Relaxed structures from a DFT study of an adlayer of atomic Br on Si-terminated TiSi(210) (axes b < c < a)

They can include metastable forms and reference structures, such as a clean host or a free molecule. Learned potentials proposed many of the starting structures, and made any amorphous part.

A slab (Br9Si32Ti32), relaxed in rev-vdW-DF2 with the first 36 atoms held:
73
Lattice="10.9641 0 0 -4.5495 8.8918 0 0 0 25" pbc="T T F"
Si -0.157 1.901 6
Si 4.657 3.206 6
Si -2.432 6.347 6
Si 2.382 7.652 6
Ti 2.087 3.151 6.142
Ti 6.984 4.295 6.142
Ti -0.188 7.597 6.142
Ti 4.709 8.741 6.142
Ti 1.447 0.019 6.636
Ti 6.344 1.162 6.636
Ti -0.828 4.465 6.636
Ti 4.069 5.608 6.636
Si 3.774 1.107 6.778
Si 8.588 2.413 6.778
Si 1.499 5.553 6.778
Si 6.313 6.859 6.778
Si 8.401 0.67 8.426
Si 2.251 1.975 8.426
Si 6.126 5.116 8.426
Si -0.024 6.421 8.426
Ti -0.319 1.92 8.568
Ti 4.578 3.064 8.568
Ti -2.594 6.366 8.568
Ti 2.303 7.51 8.568
Ti 7.73 3.234 9.062
Ti 1.663 4.377 9.062
Ti 5.455 7.68 9.062
Ti -0.612 8.823 9.062
Si 6.182 1.181 9.204
Si -0.907 4.322 9.204
Si 3.907 5.627 9.204
Si -3.182 8.768 9.204
Si -0.155 0.744 10.852
Si 3.72 3.885 10.852
Si -2.43 5.19 10.852
Si 1.445 8.331 10.852
Ti 8.251 0.683 10.985
Ti 2.177 1.842 11.005
Ti 5.966 5.138 10.99
Ti -0.09 6.283 11.013
Ti -3.033 7.582 11.445
Ti 5.336 2.013 11.455
Ti -0.712 3.124 11.477
Ti 3.073 6.47 11.485
Si 7.679 3.083 11.643
Si 1.523 4.405 11.707
Si 5.39 7.535 11.698
Si -0.779 8.846 11.674
Ti -0.171 0.648 13.311
Si 6.187 3.984 13.271
Si -1.075 7.083 13.274
Si 3.873 8.459 13.319
Si 1.464 2.688 13.42
Ti 3.633 4.031 13.443
Ti -2.472 5.014 13.402
Ti 1.26 8.387 13.394
Ti 7.931 2.047 14.019
Ti 2.991 0.746 14.064
Si 5.221 1.961 14.107
Si -0.724 3.236 14.059
Ti 0.67 5.309 14.097
Si 2.894 6.448 14.181
Ti 5.512 6.368 14.192
Si -3.232 7.65 14.194
Br 0.032 7.642 15.625
Br 10.053 1.456 15.718
Br 8.208 4.214 15.831
Br 4.644 4.365 15.843
Br 6.462 1.431 16.119
Br 3.664 7.314 16.271
Br 2.62 1.41 16.394
Br 0.966 4.615 16.45
Br 7.023 7.151 16.418

A slab (Br9Si32Ti32), relaxed in rev-vdW-DF2 with the first 36 atoms held:
73
Lattice="10.9641 0 0 -4.5495 8.8918 0 0 0 25" pbc="T T F"
Si -0.157 1.901 6
Si 4.657 3.206 6
Si -2.432 6.347 6
Si 2.382 7.652 6
Ti 2.087 3.151 6.142
Ti 6.984 4.295 6.142
Ti -0.188 7.597 6.142
Ti 4.709 8.741 6.142
Ti 1.447 0.019 6.636
Ti 6.344 1.162 6.636
Ti -0.828 4.465 6.636
Ti 4.069 5.608 6.636
Si 3.774 1.107 6.778
Si 8.588 2.413 6.778
Si 1.499 5.553 6.778
Si 6.313 6.859 6.778
Si 8.401 0.67 8.426
Si 2.251 1.975 8.426
Si 6.126 5.116 8.426
Si -0.024 6.421 8.426
Ti -0.319 1.92 8.568
Ti 4.578 3.064 8.568
Ti -2.594 6.366 8.568
Ti 2.303 7.51 8.568
Ti 7.73 3.234 9.062
Ti 1.663 4.377 9.062
Ti 5.455 7.68 9.062
Ti -0.612 8.823 9.062
Si 6.182 1.181 9.204
Si -0.907 4.322 9.204
Si 3.907 5.627 9.204
Si -3.182 8.768 9.204
Si -0.155 0.744 10.852
Si 3.72 3.885 10.852
Si -2.43 5.19 10.852
Si 1.445 8.331 10.852
Ti 8.249 0.696 11.013
Ti 2.176 1.844 10.986
Ti 5.974 5.132 11.007
Ti -0.097 6.277 10.989
Ti 3.033 6.439 11.446
Ti 5.324 2.038 11.48
Ti -0.709 3.153 11.48
Ti -3.001 7.597 11.454
Si -0.763 8.87 11.644
Si 7.67 3.103 11.704
Si 1.509 4.41 11.701
Si 5.376 7.529 11.674
Si 1.37 2.64 13.322
Ti 3.632 3.939 13.313
Si -0.909 7.129 13.269
Si 3.77 8.321 13.271
Ti -0.221 0.565 13.394
Si 6.244 4.054 13.416
Ti -2.364 5.035 13.444
Ti 1.272 8.4 13.405
Ti 3.091 0.784 14.018
Ti 7.901 1.884 14.089
Si 5.402 1.969 14.064
Ti 5.556 6.43 14.061
Si -3.12 7.531 14.103
Si -0.838 3.021 14.177
Ti 0.626 5.188 14.2
Si 2.959 6.248 14.199
Br 4.867 8.88 15.618
Br 3.85 2.857 15.721
Br -1.506 5.659 15.846
Br 0.456 8.637 15.829
Br -2.823 8.85 16.114
Br 0.318 3.144 16.268
Br 7.524 2.527 16.447
Br 5.88 5.734 16.388
Br 2.148 5.964 16.426

A slab (Br10Si32Ti32), relaxed in rev-vdW-DF2 with the first 36 atoms held:
74
Lattice="10.9641 0 0 -4.5495 8.8918 0 0 0 25" pbc="T T F"
Si -0.157 1.901 6
Si 4.657 3.206 6
Si -2.432 6.347 6
Si 2.382 7.652 6
Ti 2.087 3.151 6.142
Ti 6.984 4.295 6.142
Ti -0.188 7.597 6.142
Ti 4.709 8.741 6.142
Ti 1.447 0.019 6.636
Ti 6.344 1.162 6.636
Ti -0.828 4.465 6.636
Ti 4.069 5.608 6.636
Si 3.774 1.107 6.778
Si 8.588 2.413 6.778
Si 1.499 5.553 6.778
Si 6.313 6.859 6.778
Si 8.401 0.67 8.426
Si 2.251 1.975 8.426
Si 6.126 5.116 8.426
Si -0.024 6.421 8.426
Ti -0.319 1.92 8.568
Ti 4.578 3.064 8.568
Ti -2.594 6.366 8.568
Ti 2.303 7.51 8.568
Ti 7.73 3.234 9.062
Ti 1.663 4.377 9.062
Ti 5.455 7.68 9.062
Ti -0.612 8.823 9.062
Si 6.182 1.181 9.204
Si -0.907 4.322 9.204
Si 3.907 5.627 9.204
Si -3.182 8.768 9.204
Si -0.155 0.744 10.852
Si 3.72 3.885 10.852
Si -2.43 5.19 10.852
Si 1.445 8.331 10.852
Ti 8.241 0.719 10.963
Ti 2.179 1.821 10.984
Ti 5.963 5.118 11.024
Ti -0.07 6.252 11.001
Ti 3.016 6.465 11.446
Ti 5.354 2.018 11.474
Ti -0.728 3.14 11.48
Ti -3.002 7.618 11.475
Si -0.739 8.833 11.59
Si 7.685 3.107 11.742
Si 1.515 4.376 11.676
Si 5.388 7.521 11.704
Si -0.91 7.121 13.239
Si 3.876 8.528 13.235
Ti -0.147 0.537 13.344
Si 1.285 2.601 13.302
Ti 1.305 8.435 13.337
Ti 3.565 3.842 13.392
Si 6.092 3.886 13.409
Ti 2.961 0.731 13.819
Ti -2.389 4.94 13.763
Ti 0.846 5.264 13.998
Si 3.57 6.342 13.969
Ti 7.853 1.931 14.103
Si -3.133 7.422 14.123
Si 5.191 1.85 14.471
Si -0.706 2.885 14.488
Ti 5.833 5.878 15.234
Br 1.844 7.218 15.551
Br 2.492 4.025 15.687
Br 5.917 8.336 15.719
Br -0.856 5.634 15.875
Br 7.423 4.105 16.02
Br -1.887 8.748 16.09
Br 7.949 0.961 16.365
Br 4.902 2.077 16.841
Br -0.135 2.574 16.778
Br 4.94 5.77 17.471

A slab (Br10Si32Ti32), relaxed in rev-vdW-DF2 with the first 36 atoms held:
74
Lattice="10.9641 0 0 -4.5495 8.8918 0 0 0 25" pbc="T T F"
Si -0.157 1.901 6
Si 4.657 3.206 6
Si -2.432 6.347 6
Si 2.382 7.652 6
Ti 2.087 3.151 6.142
Ti 6.984 4.295 6.142
Ti -0.188 7.597 6.142
Ti 4.709 8.741 6.142
Ti 1.447 0.019 6.636
Ti 6.344 1.162 6.636
Ti -0.828 4.465 6.636
Ti 4.069 5.608 6.636
Si 3.774 1.107 6.778
Si 8.588 2.413 6.778
Si 1.499 5.553 6.778
Si 6.313 6.859 6.778
Si 8.401 0.67 8.426
Si 2.251 1.975 8.426
Si 6.126 5.116 8.426
Si -0.024 6.421 8.426
Ti -0.319 1.92 8.568
Ti 4.578 3.064 8.568
Ti -2.594 6.366 8.568
Ti 2.303 7.51 8.568
Ti 7.73 3.234 9.062
Ti 1.663 4.377 9.062
Ti 5.455 7.68 9.062
Ti -0.612 8.823 9.062
Si 6.182 1.181 9.204
Si -0.907 4.322 9.204
Si 3.907 5.627 9.204
Si -3.182 8.768 9.204
Si -0.155 0.744 10.852
Si 3.72 3.885 10.852
Si -2.43 5.19 10.852
Si 1.445 8.331 10.852
Ti 8.241 0.719 10.963
Ti 2.18 1.821 10.984
Ti 5.963 5.118 11.025
Ti -0.07 6.252 11.001
Ti 3.015 6.465 11.445
Ti 5.354 2.018 11.474
Ti -0.728 3.14 11.48
Ti -3.001 7.619 11.477
Si -0.739 8.834 11.59
Si 7.686 3.108 11.741
Si 1.515 4.375 11.675
Si 5.388 7.52 11.705
Si -0.91 7.121 13.238
Si 3.875 8.527 13.233
Ti -0.148 0.536 13.345
Si 1.284 2.6 13.301
Ti 1.305 8.432 13.337
Ti 3.565 3.842 13.391
Si 6.093 3.886 13.409
Ti 2.961 0.732 13.819
Ti -2.386 4.936 13.765
Ti 0.846 5.263 13.998
Si 3.568 6.341 13.968
Ti 7.855 1.931 14.1
Si -3.133 7.418 14.126
Si 5.193 1.849 14.466
Si -0.706 2.883 14.489
Ti 5.83 5.879 15.234
Br 1.844 7.218 15.551
Br 2.49 4.022 15.686
Br 5.91 8.334 15.72
Br -0.853 5.631 15.878
Br 7.421 4.109 16.021
Br -1.897 8.737 16.087
Br 7.947 0.966 16.365
Br 4.897 2.074 16.834
Br -0.133 2.57 16.779
Br 4.936 5.769 17.472

A slab (Br10Si32Ti32), relaxed in rev-vdW-DF2 with the first 36 atoms held:
74
Lattice="10.9641 0 0 -4.5495 8.8918 0 0 0 25" pbc="T T F"
Si -0.157 1.901 6
Si 4.657 3.206 6
Si -2.432 6.347 6
Si 2.382 7.652 6
Ti 2.087 3.151 6.142
Ti 6.984 4.295 6.142
Ti -0.188 7.597 6.142
Ti 4.709 8.741 6.142
Ti 1.447 0.019 6.636
Ti 6.344 1.162 6.636
Ti -0.828 4.465 6.636
Ti 4.069 5.608 6.636
Si 3.774 1.107 6.778
Si 8.588 2.413 6.778
Si 1.499 5.553 6.778
Si 6.313 6.859 6.778
Si 8.401 0.67 8.426
Si 2.251 1.975 8.426
Si 6.126 5.116 8.426
Si -0.024 6.421 8.426
Ti -0.319 1.92 8.568
Ti 4.578 3.064 8.568
Ti -2.594 6.366 8.568
Ti 2.303 7.51 8.568
Ti 7.73 3.234 9.062
Ti 1.663 4.377 9.062
Ti 5.455 7.68 9.062
Ti -0.612 8.823 9.062
Si 6.182 1.181 9.204
Si -0.907 4.322 9.204
Si 3.907 5.627 9.204
Si -3.182 8.768 9.204
Si -0.155 0.744 10.852
Si 3.72 3.885 10.852
Si -2.43 5.19 10.852
Si 1.445 8.331 10.852
Ti 8.249 0.661 11.027
Ti 2.16 1.861 10.995
Ti 5.982 5.144 10.98
Ti -0.112 6.3 11.022
Ti 5.323 2.024 11.461
Ti -0.708 3.119 11.463
Ti -3 7.589 11.486
Ti 3.056 6.474 11.553
Si 7.697 3.072 11.701
Si 1.509 4.426 11.694
Si 5.403 7.535 11.729
Si -0.771 8.873 11.655
Si 6.135 3.944 13.241
Ti -0.187 0.682 13.326
Ti 3.62 3.915 13.286
Si -0.951 7.221 13.332
Ti 1.342 8.333 13.33
Si 1.402 2.7 13.374
Ti -2.469 5.079 13.54
Si 3.943 8.408 13.455
Si -0.801 3.251 14.019
Ti 3.065 0.847 14.12
Si 5.433 1.79 14.072
Ti 7.921 1.982 14.239
Ti 0.749 5.268 14.193
Si 3.121 6.234 14.219
Ti 5.714 6.347 14.204
Si -3.127 7.785 14.173
Br 3.982 2.947 15.585
Br -0.781 1.636 15.747
Br 7.023 4.367 15.664
Br 1.395 7.431 15.67
Br -1.261 5.744 15.79
Br 6.885 7.51 16.332
Br 4.191 6.104 16.428
Br 3.245 0.166 16.547
Br 1.329 4.149 16.529
Br 7.119 1.29 16.627

A slab (Br11Si32Ti32), relaxed in rev-vdW-DF2 with the first 36 atoms held:
75
Lattice="10.9641 0 0 -4.5495 8.8918 0 0 0 25" pbc="T T F"
Si -0.157 1.901 6
Si 4.657 3.206 6
Si -2.432 6.347 6
Si 2.382 7.652 6
Ti 2.087 3.151 6.142
Ti 6.984 4.295 6.142
Ti -0.188 7.597 6.142
Ti 4.709 8.741 6.142
Ti 1.447 0.019 6.636
Ti 6.344 1.162 6.636
Ti -0.828 4.465 6.636
Ti 4.069 5.608 6.636
Si 3.774 1.107 6.778
Si 8.588 2.413 6.778
Si 1.499 5.553 6.778
Si 6.313 6.859 6.778
Si 8.401 0.67 8.426
Si 2.251 1.975 8.426
Si 6.126 5.116 8.426
Si -0.024 6.421 8.426
Ti -0.319 1.92 8.568
Ti 4.578 3.064 8.568
Ti -2.594 6.366 8.568
Ti 2.303 7.51 8.568
Ti 7.73 3.234 9.062
Ti 1.663 4.377 9.062
Ti 5.455 7.68 9.062
Ti -0.612 8.823 9.062
Si 6.182 1.181 9.204
Si -0.907 4.322 9.204
Si 3.907 5.627 9.204
Si -3.182 8.768 9.204
Si -0.155 0.744 10.852
Si 3.72 3.885 10.852
Si -2.43 5.19 10.852
Si 1.445 8.331 10.852
Ti 8.254 0.749 10.969
Ti 5.941 5.157 10.996
Ti -0.103 6.252 11.134
Ti 2.179 1.784 11.157
Ti 5.334 2.012 11.479
Ti -0.77 3.103 11.476
Ti 3.046 6.44 11.481
Ti -3.008 7.589 11.463
Si 7.634 3.139 11.617
Si 1.505 4.324 11.641
Si 5.366 7.55 11.665
Si -0.711 8.792 11.693
Si 6.048 3.829 13.211
Si 3.702 8.402 13.171
Ti 3.491 3.869 13.349
Ti 10.615 0.489 13.421
Ti 8.189 5.138 13.398
Si -1.105 7.054 13.423
Si 1.21 2.62 13.455
Si -0.337 4.552 13.47
Si 2.057 0.163 13.558
Si 3.996 1.448 13.706
Si 1.774 5.82 13.692
Ti 8.145 2.191 13.884
Ti 4.925 6.262 13.902
Ti 1.213 8.342 13.909
Br 6.878 7.043 15.104
Br 6.458 1.44 15.536
Br 4.567 4.375 15.596
Br 9.906 1.319 15.684
Br 8.249 4.123 15.771
Ti -0.633 5.693 15.809
Br 3.303 7.3 15.794
Ti 1.689 1.648 15.996
Br 0.059 7.97 16.285
Br 1.042 4.042 16.736
Br 3.602 2.032 17.428
Br 1.006 0.082 17.731
Br -1.541 5.872 18.12

A slab (Br11Si32Ti32), relaxed in rev-vdW-DF2 with the first 36 atoms held:
75
Lattice="10.9641 0 0 -4.5495 8.8918 0 0 0 25" pbc="T T F"
Si -0.157 1.901 6
Si 4.657 3.206 6
Si -2.432 6.347 6
Si 2.382 7.652 6
Ti 2.087 3.151 6.142
Ti 6.984 4.295 6.142
Ti -0.188 7.597 6.142
Ti 4.709 8.741 6.142
Ti 1.447 0.019 6.636
Ti 6.344 1.162 6.636
Ti -0.828 4.465 6.636
Ti 4.069 5.608 6.636
Si 3.774 1.107 6.778
Si 8.588 2.413 6.778
Si 1.499 5.553 6.778
Si 6.313 6.859 6.778
Si 8.401 0.67 8.426
Si 2.251 1.975 8.426
Si 6.126 5.116 8.426
Si -0.024 6.421 8.426
Ti -0.319 1.92 8.568
Ti 4.578 3.064 8.568
Ti -2.594 6.366 8.568
Ti 2.303 7.51 8.568
Ti 7.73 3.234 9.062
Ti 1.663 4.377 9.062
Ti 5.455 7.68 9.062
Ti -0.612 8.823 9.062
Si 6.182 1.181 9.204
Si -0.907 4.322 9.204
Si 3.907 5.627 9.204
Si -3.182 8.768 9.204
Si -0.155 0.744 10.852
Si 3.72 3.885 10.852
Si -2.43 5.19 10.852
Si 1.445 8.331 10.852
Ti 8.247 0.714 10.996
Ti 2.168 1.837 11.034
Ti 5.954 5.134 11.04
Ti -0.106 6.276 11.066
Ti -0.745 3.125 11.445
Ti -3.005 7.568 11.417
Ti 5.364 2.03 11.497
Ti 3.058 6.449 11.48
Si -0.757 8.828 11.593
Si 7.671 3.131 11.68
Si 1.512 4.346 11.66
Si 5.387 7.525 11.745
Si 3.697 8.338 13.232
Si 6.116 3.861 13.339
Ti 3.525 3.966 13.345
Si 1.993 0.206 13.374
Ti 10.546 0.571 13.448
Si -1.083 7.16 13.384
Ti 1.197 8.484 13.408
Si 3.834 1.542 13.512
Si 1.33 2.594 13.488
Si -0.232 4.47 13.477
Ti 8.32 5.135 13.491
Si 1.837 5.995 13.72
Ti 7.799 1.905 13.934
Ti 4.881 6.343 14.216
Br 6.846 7.469 15.192
Br 6.045 0.983 15.547
Ti -0.151 5.914 15.474
Br 9.674 1.65 15.596
Br 4.479 4.153 15.696
Br -2.41 4.854 16.093
Br 3.631 7.219 16.243
Br 1.089 4.388 16.843
Br 2.265 1.242 16.9
Br 0.022 7.442 17.848
Ti -1.861 8.678 18.655
Br -3.689 7.281 19.034
Br 3.321 0.968 20.562

A slab (Br11Si32Ti32), relaxed in rev-vdW-DF2 with the first 36 atoms held:
75
Lattice="10.9641 0 0 -4.5495 8.8918 0 0 0 25" pbc="T T F"
Si -0.157 1.901 6
Si 4.657 3.206 6
Si -2.432 6.347 6
Si 2.382 7.652 6
Ti 2.087 3.151 6.142
Ti 6.984 4.295 6.142
Ti -0.188 7.597 6.142
Ti 4.709 8.741 6.142
Ti 1.447 0.019 6.636
Ti 6.344 1.162 6.636
Ti -0.828 4.465 6.636
Ti 4.069 5.608 6.636
Si 3.774 1.107 6.778
Si 8.588 2.413 6.778
Si 1.499 5.553 6.778
Si 6.313 6.859 6.778
Si 8.401 0.67 8.426
Si 2.251 1.975 8.426
Si 6.126 5.116 8.426
Si -0.024 6.421 8.426
Ti -0.319 1.92 8.568
Ti 4.578 3.064 8.568
Ti -2.594 6.366 8.568
Ti 2.303 7.51 8.568
Ti 7.73 3.234 9.062
Ti 1.663 4.377 9.062
Ti 5.455 7.68 9.062
Ti -0.612 8.823 9.062
Si 6.182 1.181 9.204
Si -0.907 4.322 9.204
Si 3.907 5.627 9.204
Si -3.182 8.768 9.204
Si -0.155 0.744 10.852
Si 3.72 3.885 10.852
Si -2.43 5.19 10.852
Si 1.445 8.331 10.852
Ti 2.142 1.866 10.98
Ti 5.967 5.133 10.996
Ti -0.074 6.252 11.044
Ti 8.23 0.682 11.053
Ti -0.739 3.12 11.43
Ti -2.973 7.596 11.406
Ti 5.359 2.041 11.513
Ti 3.077 6.455 11.491
Si 3.782 0.036 11.713
Si 7.7 3.097 11.748
Si 1.513 4.323 11.663
Si 5.399 7.555 11.652
Ti 3.591 4.027 13.341
Si 6.187 4.017 13.341
Si -0.984 7.145 13.259
Si 3.845 8.228 13.305
Ti 10.611 0.669 13.371
Si 1.508 2.478 13.475
Ti -2.546 5.231 13.495
Si 1.61 5.995 13.506
Ti 1.18 8.485 13.457
Si -0.147 4.374 13.557
Si -3.237 7.771 13.912
Ti 7.598 1.765 14.067
Si 4.955 2.101 14.117
Ti 5.604 6.447 14.099
Br 3.78 0.298 15.431
Br 9.713 1.783 15.445
Br 3.532 5.149 15.576
Ti -0.148 6.183 15.594
Br 2.524 8.505 15.681
Br -2.389 5.194 16.082
Br 6.386 2.711 16.217
Ti 2.879 2.654 16.346
Br 5.825 7.183 16.44
Br 0.747 4.042 16.737
Br 1.477 0.981 17.423
Br 0.09 7.066 17.847
Br 3.918 3.202 18.42

A slab (Br11Si32Ti32), relaxed in rev-vdW-DF2 with the first 36 atoms held:
75
Lattice="10.9641 0 0 -4.5495 8.8918 0 0 0 25" pbc="T T F"
Si -0.157 1.901 6
Si 4.657 3.206 6
Si -2.432 6.347 6
Si 2.382 7.652 6
Ti 2.087 3.151 6.142
Ti 6.984 4.295 6.142
Ti -0.188 7.597 6.142
Ti 4.709 8.741 6.142
Ti 1.447 0.019 6.636
Ti 6.344 1.162 6.636
Ti -0.828 4.465 6.636
Ti 4.069 5.608 6.636
Si 3.774 1.107 6.778
Si 8.588 2.413 6.778
Si 1.499 5.553 6.778
Si 6.313 6.859 6.778
Si 8.401 0.67 8.426
Si 2.251 1.975 8.426
Si 6.126 5.116 8.426
Si -0.024 6.421 8.426
Ti -0.319 1.92 8.568
Ti 4.578 3.064 8.568
Ti -2.594 6.366 8.568
Ti 2.303 7.51 8.568
Ti 7.73 3.234 9.062
Ti 1.663 4.377 9.062
Ti 5.455 7.68 9.062
Ti -0.612 8.823 9.062
Si 6.182 1.181 9.204
Si -0.907 4.322 9.204
Si 3.907 5.627 9.204
Si -3.182 8.768 9.204
Si -0.155 0.744 10.852
Si 3.72 3.885 10.852
Si -2.43 5.19 10.852
Si 1.445 8.331 10.852
Ti 8.245 0.692 10.998
Ti 2.167 1.851 10.994
Ti 5.964 5.125 11.026
Ti -0.089 6.266 10.99
Ti 5.341 2.013 11.457
Ti -0.742 3.155 11.479
Ti 3.037 6.449 11.519
Ti -3.013 7.609 11.474
Si -0.751 8.862 11.575
Si 7.668 3.103 11.697
Si 1.491 4.4 11.681
Si 5.379 7.522 11.666
Si -0.881 7.185 13.221
Ti -0.162 0.553 13.332
Si 1.222 2.635 13.305
Si 3.9 8.444 13.326
Ti 3.528 3.884 13.358
Si 6.057 3.884 13.356
Ti 1.311 8.485 13.352
Ti -2.36 5.048 13.597
Ti 2.985 0.801 13.812
Ti 7.837 1.915 13.997
Ti 0.735 5.301 14.004
Ti 5.663 6.377 14.048
Si -3.019 7.6 14.068
Si 3.098 6.389 14.173
Si 5.186 1.93 14.496
Si -0.797 2.864 14.514
Br 2.333 3.877 15.625
Br 7.004 4.643 15.617
Br 1.358 7.493 15.695
Br 6.276 8.386 15.675
Br -1.037 5.554 15.847
Br 2.92 0.129 16.155
Br 7.97 1.111 16.253
Br 4.246 6.222 16.337
Br 5.037 2.414 16.837
Br -0.237 2.598 16.828
Br 7.279 5.979 18.133

A slab (Br11Si32Ti32), relaxed in rev-vdW-DF2 with the first 36 atoms held:
75
Lattice="10.9641 0 0 -4.5495 8.8918 0 0 0 25" pbc="T T F"
Si -0.157 1.901 6
Si 4.657 3.206 6
Si -2.432 6.347 6
Si 2.382 7.652 6
Ti 2.087 3.151 6.142
Ti 6.984 4.295 6.142
Ti -0.188 7.597 6.142
Ti 4.709 8.741 6.142
Ti 1.447 0.019 6.636
Ti 6.344 1.162 6.636
Ti -0.828 4.465 6.636
Ti 4.069 5.608 6.636
Si 3.774 1.107 6.778
Si 8.588 2.413 6.778
Si 1.499 5.553 6.778
Si 6.313 6.859 6.778
Si 8.401 0.67 8.426
Si 2.251 1.975 8.426
Si 6.126 5.116 8.426
Si -0.024 6.421 8.426
Ti -0.319 1.92 8.568
Ti 4.578 3.064 8.568
Ti -2.594 6.366 8.568
Ti 2.303 7.51 8.568
Ti 7.73 3.234 9.062
Ti 1.663 4.377 9.062
Ti 5.455 7.68 9.062
Ti -0.612 8.823 9.062
Si 6.182 1.181 9.204
Si -0.907 4.322 9.204
Si 3.907 5.627 9.204
Si -3.182 8.768 9.204
Si -0.155 0.744 10.852
Si 3.72 3.885 10.852
Si -2.43 5.19 10.852
Si 1.445 8.331 10.852
Ti 8.252 0.704 10.97
Ti 2.176 1.823 10.983
Ti 5.971 5.12 11.038
Ti -0.1 6.285 10.992
Ti -0.74 3.159 11.44
Ti 5.312 2.01 11.479
Ti 3.049 6.466 11.477
Ti -2.982 7.592 11.487
Si 1.511 4.408 11.626
Si 7.627 3.104 11.652
Si 5.415 7.526 11.683
Si -0.765 8.87 11.688
Si 1.355 2.67 13.244
Si -0.886 7.123 13.303
Ti 1.346 8.385 13.324
Si 3.891 8.433 13.255
Ti 3.58 3.943 13.389
Ti -2.393 5.002 13.363
Si 6.202 3.92 13.468
Ti -0.149 0.515 13.626
Ti 0.774 5.231 13.944
Ti 7.843 1.895 13.96
Si -0.869 2.986 14.02
Ti 5.643 6.363 14.043
Si 3.113 6.375 14.099
Ti 2.909 0.739 14.191
Si 5.253 1.834 14.177
Si -3.01 7.365 14.254
Br 1.596 7.384 15.736
Br 2.523 4.283 15.766
Br -0.997 4.627 15.789
Br 5.253 8.186 15.82
Br 1.018 1.488 15.855
Br 6.084 5.088 16.308
Br 4.396 1.617 16.363
Br 7.821 1.962 16.363
Br -1.996 7.672 16.38
Br 4.246 6.055 18.313
Br 2.481 6.883 19.725

A slab (Br11Si32Ti32), relaxed in rev-vdW-DF2 with the first 36 atoms held:
75
Lattice="10.9641 0 0 -4.5495 8.8918 0 0 0 25" pbc="T T F"
Si -0.157 1.901 6
Si 4.657 3.206 6
Si -2.432 6.347 6
Si 2.382 7.652 6
Ti 2.087 3.151 6.142
Ti 6.984 4.295 6.142
Ti -0.188 7.597 6.142
Ti 4.709 8.741 6.142
Ti 1.447 0.019 6.636
Ti 6.344 1.162 6.636
Ti -0.828 4.465 6.636
Ti 4.069 5.608 6.636
Si 3.774 1.107 6.778
Si 8.588 2.413 6.778
Si 1.499 5.553 6.778
Si 6.313 6.859 6.778
Si 8.401 0.67 8.426
Si 2.251 1.975 8.426
Si 6.126 5.116 8.426
Si -0.024 6.421 8.426
Ti -0.319 1.92 8.568
Ti 4.578 3.064 8.568
Ti -2.594 6.366 8.568
Ti 2.303 7.51 8.568
Ti 7.73 3.234 9.062
Ti 1.663 4.377 9.062
Ti 5.455 7.68 9.062
Ti -0.612 8.823 9.062
Si 6.182 1.181 9.204
Si -0.907 4.322 9.204
Si 3.907 5.627 9.204
Si -3.182 8.768 9.204
Si -0.155 0.744 10.852
Si 3.72 3.885 10.852
Si -2.43 5.19 10.852
Si 1.445 8.331 10.852
Ti 8.241 0.73 10.98
Ti 2.176 1.82 10.995
Ti 5.956 5.144 10.978
Ti -0.069 6.253 10.962
Ti 3.034 6.431 11.447
Ti 5.348 2.018 11.525
Ti -0.751 3.139 11.487
Ti -3.011 7.61 11.486
Si 1.5 4.349 11.625
Si 5.372 7.523 11.63
Si 7.649 3.136 11.67
Si -0.742 8.868 11.66
Si -0.92 7.103 13.176
Si 3.878 8.406 13.209
Ti -0.192 0.545 13.317
Si 1.324 2.604 13.331
Si 6.072 4.001 13.304
Ti 3.528 3.979 13.387
Ti -2.385 5.014 13.6
Ti 1.335 8.453 13.622
Ti 7.8 1.964 13.896
Ti 0.69 5.157 13.866
Ti 3.017 0.688 14.05
Si 2.924 6.445 14.078
Ti 5.507 6.474 14.067
Si -3.047 7.494 14.171
Si -0.744 2.839 14.419
Si 5.097 2.216 14.538
Br 6.01 8.55 15.604
Br 7.636 3.8 15.68
Br 2.318 4.455 15.737
Br -0.866 5.567 15.765
Br 0 8.384 15.771
Br 7.523 0.408 15.864
Br 2.188 1.381 16.234
Br 5.154 5.763 16.397
Br -0.618 2.586 16.843
Br 5.132 2.513 16.924
Br -2.803 7.21 17.733

A slab (Br11Si32Ti32), relaxed in rev-vdW-DF2 with the first 36 atoms held:
75
Lattice="10.9641 0 0 -4.5495 8.8918 0 0 0 25" pbc="T T F"
Si -0.157 1.901 6
Si 4.657 3.206 6
Si -2.432 6.347 6
Si 2.382 7.652 6
Ti 2.087 3.151 6.142
Ti 6.984 4.295 6.142
Ti -0.188 7.597 6.142
Ti 4.709 8.741 6.142
Ti 1.447 0.019 6.636
Ti 6.344 1.162 6.636
Ti -0.828 4.465 6.636
Ti 4.069 5.608 6.636
Si 3.774 1.107 6.778
Si 8.588 2.413 6.778
Si 1.499 5.553 6.778
Si 6.313 6.859 6.778
Si 8.401 0.67 8.426
Si 2.251 1.975 8.426
Si 6.126 5.116 8.426
Si -0.024 6.421 8.426
Ti -0.319 1.92 8.568
Ti 4.578 3.064 8.568
Ti -2.594 6.366 8.568
Ti 2.303 7.51 8.568
Ti 7.73 3.234 9.062
Ti 1.663 4.377 9.062
Ti 5.455 7.68 9.062
Ti -0.612 8.823 9.062
Si 6.182 1.181 9.204
Si -0.907 4.322 9.204
Si 3.907 5.627 9.204
Si -3.182 8.768 9.204
Si -0.155 0.744 10.852
Si 3.72 3.885 10.852
Si -2.43 5.19 10.852
Si 1.445 8.331 10.852
Ti 8.236 0.712 11.008
Ti 2.182 1.825 10.979
Ti 5.961 5.161 10.989
Ti -0.065 6.258 10.97
Ti 5.349 2.006 11.531
Ti -0.732 3.148 11.508
Ti 3.038 6.439 11.487
Ti -3.028 7.601 11.454
Si 1.522 4.367 11.646
Si -0.765 8.862 11.629
Si 7.668 3.125 11.696
Si 5.35 7.544 11.667
Si -0.924 7.121 13.187
Ti -0.196 0.576 13.341
Si 1.327 2.59 13.293
Si 6.107 4.011 13.3
Ti 1.301 8.433 13.348
Si 3.836 8.425 13.336
Ti 3.569 3.97 13.407
Ti -2.36 5.043 13.594
Ti 0.702 5.169 13.878
Ti 3.027 0.689 14.011
Ti 7.857 2.014 14.007
Ti 5.549 6.467 14.04
Si -3.059 7.525 14.073
Si 2.895 6.545 14.434
Si 5.211 2.155 14.509
Si -0.667 2.884 14.504
Br 2.396 4.048 15.621
Br 5.981 8.469 15.642
Br 0.434 8.598 15.59
Br 7.851 3.945 15.709
Br -0.684 5.818 15.864
Br 7.942 0.913 16.209
Br 5.441 5.531 16.317
Br 2.281 0.826 16.369
Br -0.296 2.732 16.867
Br 2.601 6.851 16.938
Br 5.134 2.506 16.96
